Relaxed structures from a DFT study of the etch step (*Ge)GeCl3 + *Ge-Cl → *Ge-*Ge + GeCl4(g), where the two that stay were already bonded before the step (GeCl4 leaving, with a neighbour's Cl; once the site has reacted with 2 Cl2) on Ge(100)-(2×1), with one Cl on each dimer atom

They can include metastable forms and reference structures, such as a clean host or a free molecule. Learned potentials proposed many of the starting structures, and made any amorphous part.

A slab (Cl8Ge55H16), relaxed in r2SCAN+rVV10 with the first 32 atoms held:
79
Lattice="11.3135 0 0 0 11.3135 0 0 0 30" pbc="T T F"
H 3.676 0.848 6.005
H 9.331 0.846 6
H 4.809 1.98 6.005
H 10.467 1.982 6
H 0.846 3.674 6
H 6.505 3.676 6.005
H 1.982 4.811 6
H 7.637 4.809 6.005
H 3.674 6.503 6
H 9.333 6.505 6.005
H 4.811 7.639 6
H 10.465 7.637 6.005
H 0.848 9.333 6.005
H 6.503 9.331 6
H 1.98 10.465 6.005
H 7.639 10.467 6
Ge 2.828 0 6.937
Ge 8.485 0 6.937
Ge 0 2.828 6.937
Ge 5.657 2.828 6.937
Ge 2.828 5.657 6.937
Ge 8.485 5.657 6.937
Ge 0 8.485 6.937
Ge 5.657 8.485 6.937
Ge 1.414 1.414 8.351
Ge 7.071 1.414 8.351
Ge 4.243 4.243 8.351
Ge 9.899 4.243 8.351
Ge 1.414 7.071 8.351
Ge 7.071 7.071 8.351
Ge 4.243 9.899 8.351
Ge 9.899 9.899 8.351
Ge 8.53 2.783 9.739
Ge 11.3 0.014 9.756
Ge 2.822 2.843 9.752
Ge 0.01 5.638 9.783
Ge 5.625 5.688 9.753
Ge 2.822 8.492 9.752
Ge 8.47 8.491 9.752
Ge 5.675 11.304 9.783
Ge 7.09 4.223 11.019
Ge 4.249 1.449 11.137
Ge 9.864 7.064 11.136
Ge 1.399 9.915 11.128
Ge 9.921 1.393 11.246
Ge 1.442 4.226 11.235
Ge 4.208 7.107 11.212
Ge 7.088 9.871 11.236
Ge 2.821 0.037 12.504
Ge 5.696 2.918 12.481
Ge 8.395 5.618 12.481
Ge 11.277 8.492 12.504
Ge 0.048 2.801 12.688
Ge 2.859 5.654 12.68
Ge 5.662 8.454 12.681
Ge 8.512 11.266 12.688
Ge 7.012 1.442 13.925
Ge 9.872 4.302 13.925
Ge 4.624 4.526 14.022
Ge 6.786 6.688 14.022
Ge 1.336 7.1 13.982
Ge 4.214 9.978 13.982
Ge 1.546 1.417 14.103
Ge 9.897 9.767 14.103
Ge 5.162 0.565 15.241
Ge 10.75 6.152 15.241
Ge 2.372 8.942 15.199
Ge 3.54 2.528 15.258
Ge 8.396 2.917 15.264
Ge 8.787 7.775 15.259
Ge 0.594 10.719 15.342
Cl 9.593 1.72 16.596
Cl 7.158 4.155 16.559
Cl 5.767 0.068 17.246
Cl 11.249 5.545 17.246
Cl 3.004 8.31 17.162
Cl 2.994 2.893 17.308
Cl 8.423 8.323 17.31
Cl 0.425 10.887 17.485

A slab (Cl8Ge55H16), relaxed in r2SCAN+rVV10 with the first 32 atoms held:
79
Lattice="11.3135 0 0 0 11.3135 0 0 0 30" pbc="T T F"
H 3.676 0.848 6.005
H 9.331 0.846 6
H 4.809 1.98 6.005
H 10.467 1.982 6
H 0.846 3.674 6
H 6.505 3.676 6.005
H 1.982 4.811 6
H 7.637 4.809 6.005
H 3.674 6.503 6
H 9.333 6.505 6.005
H 4.811 7.639 6
H 10.465 7.637 6.005
H 0.848 9.333 6.005
H 6.503 9.331 6
H 1.98 10.465 6.005
H 7.639 10.467 6
Ge 2.828 0 6.937
Ge 8.485 0 6.937
Ge 0 2.828 6.937
Ge 5.657 2.828 6.937
Ge 2.828 5.657 6.937
Ge 8.485 5.657 6.937
Ge 0 8.485 6.937
Ge 5.657 8.485 6.937
Ge 1.414 1.414 8.351
Ge 7.071 1.414 8.351
Ge 4.243 4.243 8.351
Ge 9.899 4.243 8.351
Ge 1.414 7.071 8.351
Ge 7.071 7.071 8.351
Ge 4.243 9.899 8.351
Ge 9.899 9.899 8.351
Ge 0.009 5.632 9.736
Ge 5.67 0.007 9.791
Ge 11.292 0.018 9.75
Ge 2.831 2.829 9.75
Ge 8.496 2.823 9.773
Ge 5.631 5.685 9.76
Ge 2.85 8.457 9.753
Ge 8.469 8.499 9.752
Ge 7.097 4.308 11.128
Ge 9.92 7.073 11.085
Ge 1.437 9.917 11.077
Ge 9.884 1.393 11.232
Ge 4.278 1.492 11.184
Ge 1.378 4.187 11.17
Ge 4.243 7.074 11.244
Ge 7.054 9.864 11.229
Ge 8.535 5.71 12.545
Ge 0.015 8.499 12.45
Ge 2.85 11.306 12.477
Ge 5.707 2.97 12.606
Ge 2.751 5.61 12.583
Ge 0.029 2.751 12.672
Ge 5.737 8.401 12.713
Ge 8.468 11.279 12.668
Ge 1.35 7.076 13.944
Ge 4.224 9.899 13.941
Ge 1.402 1.205 14.046
Ge 6.987 1.424 13.998
Ge 9.904 4.248 13.957
Ge 9.906 9.789 14.035
Ge 4.024 4.127 14.055
Ge 6.785 6.636 14.166
Ge 8.865 7.704 14.715
Ge 10.78 6.147 15.195
Ge 2.396 8.878 15.186
Ge 5.118 0.45 15.254
Ge 3.254 2.15 15.3
Ge 8.412 2.887 15.308
Ge 0.556 10.57 15.306
Cl 4.298 5.537 15.727
Cl 9.708 1.692 16.548
Cl 7.24 4.063 16.685
Cl 2.988 8.391 17.198
Cl 2.761 2.655 17.327
Cl 11.168 5.829 17.288
Cl 5.734 11.269 17.26
Cl 0.344 10.749 17.447

A slab (Cl8Ge55H16), relaxed in r2SCAN+rVV10 with the first 32 atoms held:
79
Lattice="11.3135 0 0 0 11.3135 0 0 0 30" pbc="T T F"
H 3.676 0.848 6.005
H 9.331 0.846 6
H 4.809 1.98 6.005
H 10.467 1.982 6
H 0.846 3.674 6
H 6.505 3.676 6.005
H 1.982 4.811 6
H 7.637 4.809 6.005
H 3.674 6.503 6
H 9.333 6.505 6.005
H 4.811 7.639 6
H 10.465 7.637 6.005
H 0.848 9.333 6.005
H 6.503 9.331 6
H 1.98 10.465 6.005
H 7.639 10.467 6
Ge 2.828 0 6.937
Ge 8.485 0 6.937
Ge 0 2.828 6.937
Ge 5.657 2.828 6.937
Ge 2.828 5.657 6.937
Ge 8.485 5.657 6.937
Ge 0 8.485 6.937
Ge 5.657 8.485 6.937
Ge 1.414 1.414 8.351
Ge 7.071 1.414 8.351
Ge 4.243 4.243 8.351
Ge 9.899 4.243 8.351
Ge 1.414 7.071 8.351
Ge 7.071 7.071 8.351
Ge 4.243 9.899 8.351
Ge 9.899 9.899 8.351
Ge 2.816 2.841 9.749
Ge 5.627 5.684 9.749
Ge 11.298 0.018 9.765
Ge 8.522 2.793 9.766
Ge 0.001 5.639 9.753
Ge 2.84 8.477 9.767
Ge 8.473 8.495 9.75
Ge 5.671 11.312 9.759
Ge 4.24 1.433 11.125
Ge 7.077 4.254 11.062
Ge 9.888 7.066 11.117
Ge 1.402 9.901 11.123
Ge 1.384 4.205 11.2
Ge 4.247 7.079 11.242
Ge 7.102 9.926 11.203
Ge 9.912 1.397 11.275
Ge 2.819 0.017 12.495
Ge 5.714 2.855 12.475
Ge 8.458 5.623 12.491
Ge 11.286 8.485 12.497
Ge 2.742 5.666 12.614
Ge 5.701 8.517 12.643
Ge 0.016 2.82 12.727
Ge 8.529 11.254 12.724
Ge 4.211 4.177 13.886
Ge 7.374 7.259 13.94
Ge 7.019 1.438 13.976
Ge 9.888 4.367 14.01
Ge 1.291 7.074 13.998
Ge 4.214 9.955 13.967
Ge 1.465 1.316 14.099
Ge 9.866 9.671 14.118
Cl 5.412 5.808 14.995
Ge 2.385 8.896 15.168
Ge 5.165 0.499 15.258
Ge 3.391 2.301 15.324
Ge 8.432 2.908 15.311
Ge 10.68 6.281 15.337
Ge 0.562 10.622 15.296
Ge 8.841 8.047 15.831
Cl 9.754 1.588 16.4
Cl 7.351 3.898 16.895
Cl 3.024 8.294 17.139
Cl 0.098 5.466 17.214
Cl 5.794 11.272 17.245
Cl 2.969 2.873 17.346
Cl 0.424 10.755 17.456
